Relaxed structures from a DFT study of the reaction N-H* + HfI4 → N-HfI3* + HI (first ligand exchange) on β-Si3N4(0001) with 6.0 NH2 and 6.0 NH per nm²

They can include metastable forms and reference structures, such as a clean host or a free molecule. Learned potentials proposed many of the starting structures, and made any amorphous part.

A slab (H45HfI4N69Si45), relaxed in r2SCAN+rVV10 with the first 60 atoms held:
164
Lattice="13.1581 0 0 -6.5791 11.3953 0 0 0 27.5" pbc="T T F"
H 10.907 0.976 6
H 6.859 1.361 6
H 1.971 1.461 6
H 4.328 4.775 6
H 0.28 5.159 6
H 8.55 5.26 6
H -2.251 8.573 6
H 6.859 8.958 6
H 1.971 9.058 6
H 4.546 1.866 6.36
H -0.657 2.727 6.36
H 9.269 3.005 6.359
H -2.033 5.664 6.36
H 5.922 6.525 6.36
H 2.689 6.803 6.359
H 4.546 9.463 6.36
H -0.657 10.323 6.36
H -3.89 10.602 6.359
N 8.772 0 7.197
Si 10.487 0.212 7.197
Si 7.731 1.379 7.197
Si 1.52 2.207 7.197
N -0.203 2.392 7.197
N 4.609 2.426 7.197
N 8.752 2.779 7.197
N 2.193 3.798 7.197
Si 3.908 4.011 7.197
Si 1.152 5.177 7.197
Si 8.099 6.006 7.197
N -1.97 6.225 7.197
N 6.376 6.191 7.197
N 2.173 6.577 7.197
N -4.386 7.597 7.197
Si -2.672 7.809 7.197
Si 7.731 8.975 7.197
Si 1.52 9.804 7.197
N -0.203 9.989 7.197
N 4.609 10.023 7.197
N -4.406 10.375 7.197
N 4.386 0 8.649
N 10.985 1.02 8.649
N 1.97 1.372 8.649
N 6.783 1.406 8.649
Si 5.059 1.591 8.649
Si -1.152 2.42 8.649
Si 9.251 3.586 8.649
N -2.193 3.799 8.649
N 4.406 4.818 8.649
N 0.203 5.205 8.649
N 8.549 5.171 8.649
Si -1.52 5.389 8.649
Si 5.427 6.218 8.649
Si 2.672 7.384 8.649
N 4.386 7.597 8.649
N -2.173 8.617 8.649
N 1.97 8.969 8.649
N 6.782 9.003 8.649
Si 5.059 9.188 8.649
Si -1.152 10.017 8.649
Si -3.908 11.183 8.649
Si 10.488 0.203 10.101
Si 7.74 1.39 10.103
Si 1.504 2.204 10.1
N -0.218 2.395 10.092
N 4.618 2.416 10.096
N 8.762 2.79 10.09
N 2.189 3.799 10.122
Si 3.91 3.995 10.096
Si 1.154 5.181 10.096
Si 8.089 6.008 10.102
N -1.963 6.215 10.089
N 6.36 6.188 10.094
N 2.186 6.586 10.107
N -4.384 7.598 10.12
Si -2.665 7.802 10.103
Si 7.741 8.987 10.103
Si 1.501 9.805 10.111
N -0.22 9.981 10.103
N 4.608 10.005 10.101
N -4.396 10.389 10.093
N 2.191 11.388 10.123
N 10.974 1.012 11.545
N 1.963 1.379 11.548
Si -1.171 2.405 11.55
N 0.209 5.236 11.548
Si 2.696 7.434 11.518
N 4.396 0 11.648
N 6.802 1.425 11.552
Si 5.088 1.584 11.556
Si 9.245 3.603 11.553
N -2.192 3.801 11.636
N 4.376 4.821 11.551
N 8.526 5.174 11.551
Si -1.524 5.389 11.55
Si 5.423 6.199 11.553
N -2.168 8.598 11.557
N 1.938 8.966 11.59
N 6.803 9.008 11.558
Si 5.091 9.196 11.563
Si -1.159 9.999 11.575
Si -3.902 11.2 11.553
N 4.395 7.596 11.653
N -0.146 2.423 12.915
N 4.581 2.459 12.933
N 8.753 2.742 12.932
N 6.414 6.203 12.941
N -2.026 6.25 12.93
N 4.572 10.069 12.929
N -4.404 10.338 12.934
Si 10.478 0.245 13.028
Si 7.723 1.385 13.03
Si 1.543 2.196 13.017
Si 3.906 4.009 13.01
Si 1.078 5.078 13.016
Si 8.114 5.998 13.025
N 2.173 6.549 13.016
Si -2.695 7.822 13.022
Si 7.741 8.97 13.026
N -0.161 10.008 12.968
N 8.774 0.02 13.141
N 2.195 3.802 13.139
N 8.758 7.588 13.148
Si 1.531 9.837 13.067
H 9.487 2.723 13.639
H -2.444 5.618 13.614
H 3.025 6.274 13.559
H 6.041 6.839 13.643
H 1.747 7.272 13.635
H -3.653 10.29 13.624
H 4.227 1.831 13.653
H -0.534 2.999 13.659
H -0.53 10.653 13.667
H 4.808 9.59 13.791
N 10.931 1.132 14.418
N 6.747 1.326 14.427
N 2.111 1.41 14.431
N 4.252 4.977 14.382
N 0.12 5.098 14.414
N 8.683 5.19 14.43
N -2.303 8.722 14.417
H 2.987 8.741 14.421
H -0.575 5.823 14.52
N 1.983 8.946 14.5
N 6.783 8.972 14.452
H 1.851 0.451 14.603
H 11.911 1.289 14.598
H 6.116 2.078 14.647
H 8.372 4.252 14.629
H 5.198 5.248 14.598
H -1.349 8.951 14.647
H 6.433 9.836 14.841
H 3.726 4.812 15.229
H 7.055 8.361 15.207
H 7.138 0.911 15.263
H 10.45 0.867 15.272
H 2.111 1.954 15.282
H 0.603 4.955 15.293
H 8.755 5.744 15.271
H -2.813 8.5 15.261
Hf 1.875 8.955 16.544
I 4.382 7.642 16.776
I -0.543 10.272 16.994
I 0.713 6.651 17.595
I 3.126 11.197 17.633

A slab (H45HfI4N69Si45), relaxed in r2SCAN+rVV10 with the first 60 atoms held:
164
Lattice="13.1581 0 0 -6.5791 11.3953 0 0 0 27.5" pbc="T T F"
H 10.907 0.976 6
H 6.859 1.361 6
H 1.971 1.461 6
H 4.328 4.775 6
H 0.28 5.159 6
H 8.55 5.26 6
H -2.251 8.573 6
H 6.859 8.958 6
H 1.971 9.058 6
H 4.546 1.866 6.36
H -0.657 2.727 6.36
H 9.269 3.005 6.359
H -2.033 5.664 6.36
H 5.922 6.525 6.36
H 2.689 6.803 6.359
H 4.546 9.463 6.36
H -0.657 10.323 6.36
H -3.89 10.602 6.359
N 8.772 0 7.197
Si 10.487 0.212 7.197
Si 7.731 1.379 7.197
Si 1.52 2.207 7.197
N -0.203 2.392 7.197
N 4.609 2.426 7.197
N 8.752 2.779 7.197
N 2.193 3.798 7.197
Si 3.908 4.011 7.197
Si 1.152 5.177 7.197
Si 8.099 6.006 7.197
N -1.97 6.225 7.197
N 6.376 6.191 7.197
N 2.173 6.577 7.197
N -4.386 7.597 7.197
Si -2.672 7.809 7.197
Si 7.731 8.975 7.197
Si 1.52 9.804 7.197
N -0.203 9.989 7.197
N 4.609 10.023 7.197
N -4.406 10.375 7.197
N 4.386 0 8.649
N 10.985 1.02 8.649
N 1.97 1.372 8.649
N 6.783 1.406 8.649
Si 5.059 1.591 8.649
Si -1.152 2.42 8.649
Si 9.251 3.586 8.649
N -2.193 3.799 8.649
N 4.406 4.818 8.649
N 0.203 5.205 8.649
N 8.549 5.171 8.649
Si -1.52 5.389 8.649
Si 5.427 6.218 8.649
Si 2.672 7.384 8.649
N 4.386 7.597 8.649
N -2.173 8.617 8.649
N 1.97 8.969 8.649
N 6.782 9.003 8.649
Si 5.059 9.188 8.649
Si -1.152 10.017 8.649
Si -3.908 11.183 8.649
Si 10.489 0.206 10.104
Si 7.74 1.389 10.101
Si 1.503 2.205 10.101
N -0.22 2.397 10.096
N 4.616 2.415 10.094
N 8.764 2.789 10.092
N 2.188 3.799 10.122
Si 3.909 3.995 10.093
Si 1.153 5.18 10.1
Si 8.092 6.008 10.1
N -1.96 6.215 10.093
N 6.363 6.188 10.09
N 2.186 6.584 10.105
N -4.384 7.598 10.119
Si -2.665 7.801 10.1
Si 7.741 8.986 10.102
Si 1.502 9.805 10.111
N -0.218 9.983 10.101
N 4.608 10.006 10.102
N -4.4 10.391 10.094
N 2.192 11.388 10.125
N 10.972 1.017 11.55
N 6.797 1.417 11.545
N 4.382 4.821 11.542
N 8.535 5.174 11.548
Si 5.429 6.2 11.548
Si 2.701 7.43 11.514
N -2.169 8.603 11.546
N 1.96 1.382 11.551
Si 5.083 1.58 11.552
Si -1.17 2.41 11.557
Si 9.245 3.6 11.557
N 0.212 5.238 11.559
Si -1.521 5.398 11.563
N 1.939 8.961 11.588
N 6.8 9.005 11.554
Si 5.091 9.196 11.563
Si -1.161 10.002 11.57
Si -3.912 11.2 11.558
N -2.19 11.393 11.65
N -2.192 3.807 11.651
N 4.399 7.596 11.651
N -0.146 2.425 12.924
N 4.576 2.456 12.927
N 8.741 2.733 12.934
N 6.428 6.206 12.928
N -2.004 6.275 12.947
N 4.577 10.073 12.933
N -4.427 10.343 12.938
Si 10.473 0.246 13.032
Si 7.713 1.371 13.023
Si 1.546 2.202 13.021
Si 3.913 4.012 13.001
Si 1.089 5.087 13.028
Si 8.126 6 13.019
N 2.191 6.546 13.011
Si -2.693 7.845 13.017
Si 7.734 8.963 13.02
N -0.163 10.005 12.966
N 8.77 0.007 13.145
N 2.203 3.807 13.14
N 8.766 7.591 13.14
Si 1.526 9.824 13.064
H 3.05 6.265 13.54
H 4.202 1.831 13.639
H 9.474 2.712 13.643
H -2.409 5.647 13.642
H 6.065 6.855 13.622
H 1.786 7.276 13.64
H -3.668 10.282 13.622
H -0.514 10.688 13.64
H -0.533 2.997 13.671
H 4.795 9.598 13.801
N 10.901 1.141 14.431
N 6.71 1.285 14.402
N 2.119 1.419 14.435
N 4.296 4.991 14.352
N 0.159 5.116 14.447
N 8.689 5.195 14.427
N -2.338 8.82 14.381
H 3.001 8.832 14.448
N 6.762 8.9 14.443
H 5.258 5.223 14.546
N 1.974 8.913 14.498
H 1.846 0.465 14.618
H 11.882 1.285 14.62
H 6.077 2.041 14.607
H 8.375 4.259 14.631
H -0.525 5.846 14.584
H -1.372 8.995 14.608
H 6.378 9.744 14.844
H 7.132 0.92 15.249
H 3.779 4.845 15.21
H 7.13 8.338 15.199
H -2.816 8.539 15.228
H 10.436 0.823 15.274
H 2.131 1.972 15.28
H 0.672 4.962 15.309
H 8.769 5.75 15.266
Hf 1.837 8.787 16.534
I -0.635 7.609 17.123
I 4.423 9.81 17.052
I 2.904 6.3 17.318
I 0.844 11.144 17.609

A slab (H45HfI4N69Si45), relaxed in r2SCAN+rVV10 with the first 60 atoms held:
164
Lattice="13.1581 0 0 -6.5791 11.3953 0 0 0 27.5" pbc="T T F"
H 10.907 0.976 6
H 6.859 1.361 6
H 1.971 1.461 6
H 4.328 4.775 6
H 0.28 5.159 6
H 8.55 5.26 6
H -2.251 8.573 6
H 6.859 8.958 6
H 1.971 9.058 6
H 4.546 1.866 6.36
H -0.657 2.727 6.36
H 9.269 3.005 6.359
H -2.033 5.664 6.36
H 5.922 6.525 6.36
H 2.689 6.803 6.359
H 4.546 9.463 6.36
H -0.657 10.323 6.36
H -3.89 10.602 6.359
N 8.772 0 7.197
Si 10.487 0.212 7.197
Si 7.731 1.379 7.197
Si 1.52 2.207 7.197
N -0.203 2.392 7.197
N 4.609 2.426 7.197
N 8.752 2.779 7.197
N 2.193 3.798 7.197
Si 3.908 4.011 7.197
Si 1.152 5.177 7.197
Si 8.099 6.006 7.197
N -1.97 6.225 7.197
N 6.376 6.191 7.197
N 2.173 6.577 7.197
N -4.386 7.597 7.197
Si -2.672 7.809 7.197
Si 7.731 8.975 7.197
Si 1.52 9.804 7.197
N -0.203 9.989 7.197
N 4.609 10.023 7.197
N -4.406 10.375 7.197
N 4.386 0 8.649
N 10.985 1.02 8.649
N 1.97 1.372 8.649
N 6.783 1.406 8.649
Si 5.059 1.591 8.649
Si -1.152 2.42 8.649
Si 9.251 3.586 8.649
N -2.193 3.799 8.649
N 4.406 4.818 8.649
N 0.203 5.205 8.649
N 8.549 5.171 8.649
Si -1.52 5.389 8.649
Si 5.427 6.218 8.649
Si 2.672 7.384 8.649
N 4.386 7.597 8.649
N -2.173 8.617 8.649
N 1.97 8.969 8.649
N 6.782 9.003 8.649
Si 5.059 9.188 8.649
Si -1.152 10.017 8.649
Si -3.908 11.183 8.649
Si 10.492 0.205 10.102
Si 7.741 1.394 10.101
Si 1.505 2.207 10.101
N -0.219 2.39 10.093
N 4.619 2.411 10.094
N 8.762 2.793 10.092
N 2.191 3.799 10.123
Si 3.911 3.994 10.098
Si 1.157 5.187 10.101
Si 8.088 6.008 10.101
N -1.963 6.213 10.092
N 6.361 6.19 10.094
N 2.177 6.594 10.097
N -4.387 7.6 10.124
Si -2.667 7.798 10.101
Si 7.735 8.988 10.107
Si 1.507 9.807 10.097
N -0.218 9.981 10.102
N 4.606 10.006 10.102
N -4.399 10.39 10.096
N 2.192 11.394 10.129
Si 5.412 6.197 11.548
N 10.972 1.016 11.551
N 1.96 1.38 11.553
N 6.804 1.42 11.555
Si 5.085 1.582 11.553
Si -1.165 2.41 11.554
Si 9.253 3.609 11.551
N -2.187 3.805 11.639
N 4.399 4.8 11.55
N 0.219 5.236 11.555
N 8.528 5.177 11.553
Si -1.503 5.391 11.554
Si 2.672 7.396 11.552
N 4.385 7.587 11.638
N -2.169 8.593 11.558
N 1.958 8.978 11.567
N 6.793 9.015 11.567
Si 5.071 9.18 11.563
Si -1.164 9.993 11.566
Si -3.905 11.204 11.553
N -2.182 11.389 11.649
N -0.152 2.42 12.929
N 4.567 2.447 12.925
N 8.767 2.74 12.932
N 6.415 6.203 12.932
N -2.018 6.251 12.935
N -4.398 10.337 12.937
Si 10.493 0.235 13.029
Si 7.726 1.395 13.027
Si 1.543 2.213 13.018
Si 3.899 4.008 13.012
Si 1.135 5.16 13.023
Si 8.11 5.999 13.023
N 2.184 6.54 12.97
Si -2.695 7.815 13.02
Si 7.746 8.971 13.024
Si 1.529 9.859 12.991
N -0.159 9.994 12.969
N 4.543 10.037 12.953
N 8.758 7.587 13.149
N 8.778 0.017 13.181
N 2.193 3.809 13.16
H 4.183 1.819 13.629
H 9.506 2.716 13.632
H -0.494 3.088 13.62
H -2.41 5.616 13.629
H 3.001 6.371 13.567
H -3.638 10.28 13.616
H 5.965 6.685 13.702
H 5.116 9.731 13.746
H -0.512 10.662 13.656
H 1.871 7.911 14.154
H 3.106 8.943 14.299
N 10.95 1.11 14.426
N 6.735 1.345 14.415
N 2.12 1.407 14.426
N 4.327 4.894 14.419
N 0.135 5.082 14.419
N 8.66 5.192 14.438
N -2.305 8.72 14.421
N 2.082 8.902 14.442
N 6.799 9.098 14.461
H 1.872 0.444 14.586
H 11.919 1.355 14.557
H 6.065 2.079 14.578
H 8.356 4.249 14.627
H -0.525 5.831 14.573
H -1.349 8.936 14.649
H 5.295 5.027 14.665
H 6.788 9.984 14.947
H 6.78 8.351 15.138
H 3.765 4.748 15.244
H 10.509 0.836 15.295
H 7.145 1.007 15.274
H 2.116 1.946 15.28
H 0.628 4.877 15.278
H 8.711 5.746 15.281
H -2.824 8.493 15.257
Hf 1.971 8.98 16.634
I 4.418 7.606 16.724
I -0.434 10.315 16.919
I 0.792 6.76 17.737
I 3.226 11.124 17.812

A slab (H45HfI4N69Si45), relaxed in r2SCAN+rVV10 with the first 60 atoms held:
164
Lattice="13.1581 0 0 -6.5791 11.3953 0 0 0 27.5" pbc="T T F"
H 10.907 0.976 6
H 6.859 1.361 6
H 1.971 1.461 6
H 4.328 4.775 6
H 0.28 5.159 6
H 8.55 5.26 6
H -2.251 8.573 6
H 6.859 8.958 6
H 1.971 9.058 6
H 4.546 1.866 6.36
H -0.657 2.727 6.36
H 9.268 3.005 6.359
H -2.033 5.664 6.36
H 5.922 6.525 6.36
H 2.69 6.803 6.359
H 4.546 9.463 6.36
H -0.657 10.323 6.36
H -3.89 10.602 6.359
N 8.772 0 7.197
Si 10.487 0.212 7.197
Si 7.731 1.378 7.197
Si 1.52 2.207 7.197
N -0.203 2.392 7.197
N 4.609 2.426 7.197
N 8.752 2.779 7.197
N 2.193 3.798 7.197
Si 3.908 4.011 7.197
Si 1.152 5.177 7.197
Si 8.099 6.006 7.197
N -1.97 6.225 7.197
N 6.376 6.19 7.197
N 2.173 6.577 7.197
N -4.386 7.597 7.197
Si -2.672 7.809 7.197
Si 7.731 8.975 7.197
Si 1.52 9.804 7.197
N -0.203 9.989 7.197
N 4.609 10.023 7.197
N -4.406 10.375 7.197
N 4.386 0 8.649
N 10.985 1.02 8.649
N 1.97 1.372 8.649
N 6.782 1.406 8.649
Si 5.059 1.591 8.649
Si -1.152 2.42 8.649
Si 9.251 3.586 8.649
N -2.193 3.798 8.649
N 4.406 4.818 8.649
N 0.203 5.205 8.649
N 8.549 5.171 8.649
Si -1.52 5.39 8.649
Si 5.427 6.218 8.649
Si 2.672 7.384 8.649
N 4.386 7.597 8.649
N -2.173 8.617 8.649
N 1.97 8.969 8.649
N 6.782 9.003 8.649
Si 5.059 9.188 8.649
Si -1.152 10.017 8.649
Si -3.908 11.183 8.649
N 8.772 0 10.131
Si 10.493 0.2 10.102
Si 7.738 1.39 10.102
Si 1.505 2.208 10.102
N -0.219 2.392 10.095
N 4.617 2.414 10.095
N 8.76 2.792 10.095
N 2.193 3.798 10.132
Si 3.914 3.999 10.102
Si 1.159 5.189 10.102
Si 8.085 6.006 10.102
N -1.962 6.211 10.096
N 6.36 6.19 10.095
N 2.181 6.59 10.095
N -4.386 7.597 10.131
Si -2.665 7.797 10.102
Si 7.738 8.987 10.101
Si 1.506 9.805 10.101
N -0.219 9.989 10.094
N 4.617 10.01 10.095
N -4.399 10.389 10.094
N 4.385 0 11.647
N 10.989 1.002 11.557
N 1.952 1.376 11.556
N 6.795 1.42 11.556
Si 5.075 1.586 11.555
Si -1.164 2.407 11.557
Si 9.246 3.602 11.557
N 4.411 4.802 11.557
N 0.217 5.217 11.557
N 8.531 5.175 11.557
Si -1.503 5.385 11.557
Si 5.416 6.207 11.557
Si 2.667 7.401 11.557
N -2.168 8.599 11.556
N 1.952 8.973 11.556
N 6.795 9.016 11.555
Si 5.075 9.185 11.558
Si -1.164 10.005 11.555
Si -3.912 11.199 11.555
N -2.193 3.798 11.65
N 4.386 7.598 11.651
N -0.157 2.418 12.939
N 4.562 2.451 12.937
N 8.75 2.727 12.939
N 6.421 6.217 12.94
N -2.014 6.251 12.939
N 2.176 6.521 12.938
N -0.16 10.019 12.936
N 4.562 10.051 12.94
N -4.403 10.322 12.937
Si 10.474 0.228 13.021
Si 7.722 1.363 13.02
Si 1.537 2.208 13.02
Si 3.897 4.023 13.017
Si 1.144 5.16 13.021
Si 8.117 6.007 13.02
Si -2.679 7.823 13.02
Si 7.727 8.958 13.014
Si 1.534 9.807 13.017
N 8.77 0.001 13.183
N 2.193 3.797 13.185
N -4.384 7.596 13.181
H 4.148 1.818 13.621
H 9.506 2.683 13.621
H -0.5 3.089 13.625
H -2.429 5.618 13.623
H 2.928 6.483 13.625
H 6.084 6.897 13.621
H 4.145 9.418 13.623
H -3.646 10.276 13.619
H -0.5 10.694 13.62
N 10.91 1.133 14.426
N 6.722 1.291 14.428
N 2.099 1.376 14.428
N 4.344 4.916 14.433
N 0.147 5.092 14.431
N 8.677 5.178 14.43
N -2.243 8.726 14.428
N 6.724 8.888 14.418
N 2.087 8.971 14.423
H 6.064 9.642 14.548
H 1.786 0.424 14.56
H 11.888 1.331 14.58
H 6.059 2.039 14.572
H 8.365 4.228 14.572
H 5.33 5.105 14.554
H -0.519 5.838 14.568
H 1.769 8.021 14.553
H -1.264 8.93 14.568
H 10.447 0.85 15.278
H 7.218 1.062 15.278
H 2.029 1.911 15.283
H 3.936 4.55 15.283
H 0.643 4.876 15.284
H 8.624 5.718 15.283
H -2.68 8.407 15.282
H 7.223 8.691 15.275
H 2.011 9.506 15.278
I 4.398 7.58 17.016
I 6.609 11.287 17.522
I 2.253 11.29 17.769
Hf 4.475 9.894 18.303
I 4.615 9.461 20.926

A slab (H45N69Si45), relaxed in r2SCAN+rVV10 with the first 60 atoms held:
159
Lattice="13.1581 0 0 -6.5791 11.3953 0 0 0 27.5" pbc="T T F"
H 10.907 0.976 6
H 6.859 1.361 6
H 1.971 1.461 6
H 4.328 4.775 6
H 0.28 5.159 6
H 8.55 5.26 6
H -2.251 8.573 6
H 6.859 8.958 6
H 1.971 9.058 6
H 4.546 1.866 6.36
H -0.657 2.727 6.36
H 9.268 3.005 6.359
H -2.033 5.664 6.36
H 5.922 6.525 6.36
H 2.69 6.803 6.359
H 4.546 9.463 6.36
H -0.657 10.323 6.36
H -3.89 10.602 6.359
N 8.772 0 7.197
Si 10.487 0.212 7.197
Si 7.731 1.378 7.197
Si 1.52 2.207 7.197
N -0.203 2.392 7.197
N 4.609 2.426 7.197
N 8.752 2.779 7.197
N 2.193 3.798 7.197
Si 3.908 4.011 7.197
Si 1.152 5.177 7.197
Si 8.099 6.006 7.197
N -1.97 6.225 7.197
N 6.376 6.19 7.197
N 2.173 6.577 7.197
N -4.386 7.597 7.197
Si -2.672 7.809 7.197
Si 7.731 8.975 7.197
Si 1.52 9.804 7.197
N -0.203 9.989 7.197
N 4.609 10.023 7.197
N -4.406 10.375 7.197
N 4.386 0 8.649
N 10.985 1.02 8.649
N 1.97 1.372 8.649
N 6.782 1.406 8.649
Si 5.059 1.591 8.649
Si -1.152 2.42 8.649
Si 9.251 3.586 8.649
N -2.193 3.798 8.649
N 4.406 4.818 8.649
N 0.203 5.205 8.649
N 8.549 5.171 8.649
Si -1.52 5.39 8.649
Si 5.427 6.218 8.649
Si 2.672 7.384 8.649
N 4.386 7.597 8.649
N -2.173 8.617 8.649
N 1.97 8.969 8.649
N 6.782 9.003 8.649
Si 5.059 9.188 8.649
Si -1.152 10.017 8.649
Si -3.908 11.183 8.649
N 8.772 0 10.131
Si 10.493 0.2 10.102
Si 7.738 1.39 10.102
Si 1.506 2.208 10.102
N -0.219 2.391 10.095
N 4.617 2.413 10.095
N 8.759 2.792 10.095
N 2.193 3.799 10.131
Si 3.914 3.999 10.102
Si 1.159 5.189 10.102
Si 8.085 6.006 10.102
N -1.962 6.211 10.095
N 6.36 6.19 10.095
N 2.181 6.59 10.095
N -4.386 7.597 10.131
Si -2.665 7.797 10.102
Si 7.738 8.987 10.102
Si 1.506 9.805 10.102
N -0.219 9.989 10.095
N 4.617 10.01 10.095
N -4.399 10.389 10.095
N 4.386 0 11.649
N 10.99 1.003 11.556
N 1.952 1.377 11.556
N 6.795 1.42 11.556
Si 5.075 1.587 11.556
Si -1.163 2.408 11.556
Si 9.246 3.601 11.556
N -2.193 3.798 11.649
N 4.411 4.801 11.556
N 0.215 5.219 11.557
N 8.531 5.174 11.557
Si -1.504 5.385 11.557
Si 5.416 6.207 11.556
Si 2.667 7.4 11.556
N 4.386 7.597 11.649
N -2.168 8.6 11.557
N 1.952 8.973 11.557
N 6.795 9.017 11.556
Si 5.075 9.184 11.556
Si -1.163 10.005 11.556
Si -3.912 11.199 11.557
N -0.157 2.419 12.938
N 4.562 2.453 12.938
N 8.754 2.724 12.938
N 6.421 6.219 12.939
N -2.019 6.25 12.939
N 2.175 6.523 12.937
N -0.157 10.017 12.938
N 4.563 10.049 12.938
N -4.405 10.322 12.938
Si 10.476 0.227 13.019
Si 7.723 1.362 13.019
Si 1.537 2.209 13.019
Si 3.897 4.026 13.019
Si 1.144 5.161 13.02
Si 8.116 6.008 13.019
Si -2.682 7.824 13.019
Si 7.723 8.96 13.019
Si 1.537 9.806 13.019
N 8.772 0 13.185
N 2.193 3.799 13.184
N -4.387 7.597 13.184
H 4.144 1.819 13.619
H 9.513 2.676 13.618
H -0.497 3.096 13.62
H -2.441 5.618 13.618
H 2.93 6.48 13.62
H 6.082 6.898 13.62
H 4.147 9.416 13.621
H -3.648 10.277 13.62
H -0.497 10.695 13.62
N 10.916 1.13 14.427
N 6.721 1.293 14.426
N 2.099 1.378 14.427
N 4.338 4.927 14.427
N 0.142 5.09 14.425
N 8.678 5.174 14.426
N -2.241 8.726 14.427
N 6.722 8.89 14.428
N 2.098 8.972 14.426
H 1.787 0.428 14.565
H 11.895 1.336 14.562
H 6.053 2.039 14.559
H 8.369 4.221 14.553
H 5.317 5.132 14.561
H -0.532 5.83 14.559
H 1.785 8.021 14.559
H -1.261 8.932 14.557
H 6.056 9.638 14.561
H 10.481 0.811 15.281
H 7.215 1.08 15.282
H 2.044 1.915 15.281
H 3.906 4.603 15.282
H 0.63 4.87 15.282
H 8.603 5.705 15.283
H -2.669 8.4 15.282
H 7.22 8.68 15.281
H 2.038 9.506 15.282

A slab (H44HfI3N69Si45), relaxed in r2SCAN+rVV10 with the first 60 atoms held:
162
Lattice="13.1581 0 0 -6.5791 11.3953 0 0 0 27.5" pbc="T T F"
H 10.907 0.976 6
H 6.859 1.361 6
H 1.971 1.461 6
H 4.328 4.775 6
H 0.28 5.159 6
H 8.55 5.26 6
H -2.251 8.573 6
H 6.859 8.958 6
H 1.971 9.058 6
H 4.546 1.866 6.36
H -0.657 2.727 6.36
H 9.269 3.005 6.359
H -2.033 5.664 6.36
H 5.922 6.525 6.36
H 2.689 6.803 6.359
H 4.546 9.463 6.36
H -0.657 10.323 6.36
H -3.89 10.602 6.359
N 8.772 0 7.197
Si 10.487 0.212 7.197
Si 7.731 1.379 7.197
Si 1.52 2.207 7.197
N -0.203 2.392 7.197
N 4.609 2.426 7.197
N 8.752 2.779 7.197
N 2.193 3.798 7.197
Si 3.908 4.011 7.197
Si 1.152 5.177 7.197
Si 8.099 6.006 7.197
N -1.97 6.225 7.197
N 6.376 6.191 7.197
N 2.173 6.577 7.197
N -4.386 7.597 7.197
Si -2.672 7.809 7.197
Si 7.731 8.975 7.197
Si 1.52 9.804 7.197
N -0.203 9.989 7.197
N 4.609 10.023 7.197
N -4.406 10.375 7.197
N 4.386 0 8.649
N 10.985 1.02 8.649
N 1.97 1.372 8.649
N 6.783 1.406 8.649
Si 5.059 1.591 8.649
Si -1.152 2.42 8.649
Si 9.251 3.586 8.649
N -2.193 3.799 8.649
N 4.406 4.818 8.649
N 0.203 5.205 8.649
N 8.549 5.171 8.649
Si -1.52 5.389 8.649
Si 5.427 6.218 8.649
Si 2.672 7.384 8.649
N 4.386 7.597 8.649
N -2.173 8.617 8.649
N 1.97 8.969 8.649
N 6.782 9.003 8.649
Si 5.059 9.188 8.649
Si -1.152 10.017 8.649
Si -3.908 11.183 8.649
N 8.767 0.001 10.112
Si 10.485 0.202 10.076
Si 7.734 1.393 10.101
Si 1.514 2.206 10.103
N -0.21 2.404 10.089
N 4.607 2.403 10.097
N 8.759 2.795 10.098
N 2.193 3.797 10.121
Si 3.912 3.997 10.106
Si 1.157 5.184 10.103
Si 8.095 6.01 10.099
N -1.955 6.219 10.094
N 6.366 6.189 10.098
N 2.179 6.588 10.095
N -4.386 7.602 10.12
Si -2.665 7.801 10.104
Si 7.733 8.983 10.097
Si 1.505 9.806 10.095
N -0.221 9.979 10.106
N 4.609 10.011 10.1
N -4.409 10.389 10.105
N 10.972 1.056 11.497
N 6.784 1.412 11.547
Si -1.15 2.434 11.546
Si 9.26 3.617 11.548
N 8.584 5.2 11.542
Si 2.678 7.392 11.549
N 1.988 8.978 11.543
N 6.769 8.977 11.54
N 1.949 1.372 11.559
Si 5.063 1.562 11.556
N 4.397 4.795 11.567
N 0.222 5.233 11.561
Si -1.499 5.407 11.565
Si 5.419 6.194 11.557
N 4.386 7.587 11.642
N -2.179 8.597 11.565
Si 5.049 9.187 11.578
Si -1.156 9.985 11.581
Si -3.936 11.184 11.584
N -2.18 3.816 11.655
N -2.205 11.366 11.68
Si 10.459 0.234 12.899
N 4.566 2.414 12.945
N 8.726 2.754 12.925
N 6.417 6.15 12.943
N -2.009 6.27 12.95
Si 7.705 1.385 13.016
Si 1.536 2.204 13.028
N -0.17 2.395 12.951
Si 3.895 3.975 13.02
Si 1.146 5.163 13.028
Si 8.113 5.99 13.018
N 2.181 6.536 12.953
Si -2.7 7.832 13.034
Si 7.68 8.934 12.993
Si 1.584 9.833 12.984
N -0.122 9.964 12.962
N 4.589 10.078 12.959
N -4.501 10.329 12.976
N 8.774 0.038 13.08
N 2.186 3.801 13.13
N 8.748 7.592 13.157
H 4.12 1.781 13.611
H -0.492 3.088 13.63
H 9.299 2.954 13.735
H -2.359 5.631 13.66
H 5.894 5.684 13.702
H 2.897 6.573 13.672
H -3.776 10.326 13.694
H -0.456 10.639 13.653
H 6.196 7.775 14.17
N 6.775 1.241 14.444
N 2.144 1.425 14.433
N 0.161 5.077 14.437
N -2.303 8.742 14.435
N 6.523 8.736 14.359
N 2.283 9.118 14.441
N 11.05 0.749 14.461
H 11.988 1.142 14.451
N 4.534 4.679 14.455
N 8.632 5.182 14.455
H 2.138 8.118 14.53
H 6.028 1.883 14.646
H -0.463 5.847 14.629
H -1.337 8.94 14.645
H 1.728 0.554 14.737
H 8.164 4.325 14.711
H 5.084 4.069 15.042
H 4.058 5.356 15.038
Hf 4.598 9.851 15.027
H 10.465 1.236 15.132
H 2.208 2.043 15.233
H 7.054 8.663 15.227
H 7.27 0.932 15.276
H 0.649 4.793 15.276
H 8.682 5.791 15.262
H -2.83 8.544 15.273
H 1.853 9.544 15.27
I 4.305 7.46 16.591
I 6.648 10.903 16.791
I 2.71 11.119 17.077
